Computed properties of Al4InP3Se3 (Pmm2)

This crystal was modelled from Ga5P3Se3 (Pmm2; itself a constructed crystal) by replacing 80% of the Ga by Al in an ordered pattern, then replacing Ga by In.

Method
The geometry is from r2SCAN (our DFT code, 500 eV cutoff) under symmetry constraints. Single-point runs followed with G0W0@HSE06 (VASP). Values from PBEsol (our DFT code) follow a separate relaxation.

Computing times, on virtual CPUs of a shared AMD EPYC server
Method | k-points | One run
r2SCAN (our DFT code) | 7×3×5 | 71 s on 1 CPU
PBEsol (our DFT code) | 7×3×5 | 38 s on 1 CPU
r2SCAN+D3(BJ)-ATM (our DFT code) | 7×3×5 | 66 s on 1 CPU
SCAN+rVV10 (VASP) | 7×3×5 | not given
RS-DDH (VASP) | 4×1×3 | not given
HSE06 (VASP) | 4×1×3 | not given
G0W0@HSE06 (VASP) | 3×1×2 | not given
One run is the wall time to compute the 11-atom cell from scratch, at fixed geometry with those k-points, plus any analysis of its bands, orbitals and charges, which differs between methods. One run of RS-DDH (VASP) leaves out the run for its permittivity.

The G0W0@HSE06 k-mesh misses a band edge, which was reached by a step of 0.72 eV along the r2SCAN bands. The formation energy's elemental references include orthorhombic P. A review of the runs doubts the band gap from G0W0@HSE06 (VASP), as the step to a band edge, which was taken from another method's bands, may not hold here.

Structure
data_Al4InP3Se3
_symmetry_space_group_name_H-M 'Pmm2'
_symmetry_Int_Tables_number 25
_cell_length_a 3.921
_cell_length_b 11.77
_cell_length_c 5.641
_cell_angle_alpha 90
_cell_angle_beta 90
_cell_angle_gamma 90
loop_
_atom_site_label
_atom_site_fract_x
_atom_site_fract_y
_atom_site_fract_z
P1 0.5 0 0.7183
P2 0 0.1782 0.2589
In1 0 0 0.0003
Al1 0 0.3401 0.0074
Al2 0.5 0.1695 0.4957
Se1 0 0.5 0.2478
Se2 0.5 0.337 0.7449

Properties
Property | Method and value
Band gap (eV) | r2SCAN gives 1.44, G0W0@HSE06 gives 2.28, PBEsol gives 1.02
Formation energy (eV/atom) | r2SCAN gives −0.793, PBEsol gives −0.609
Volume per atom (Å³) | r2SCAN gives 23.67, PBEsol gives 23.31
Mean static permittivity | r2SCAN gives 9.2
Bulk modulus (GPa) | PBEsol gives 51

In r2SCAN the gap is indirect; the valence edge is mainly Se p.

Stability
At 0 K, r2SCAN finds no imaginary vibration at the zone centre.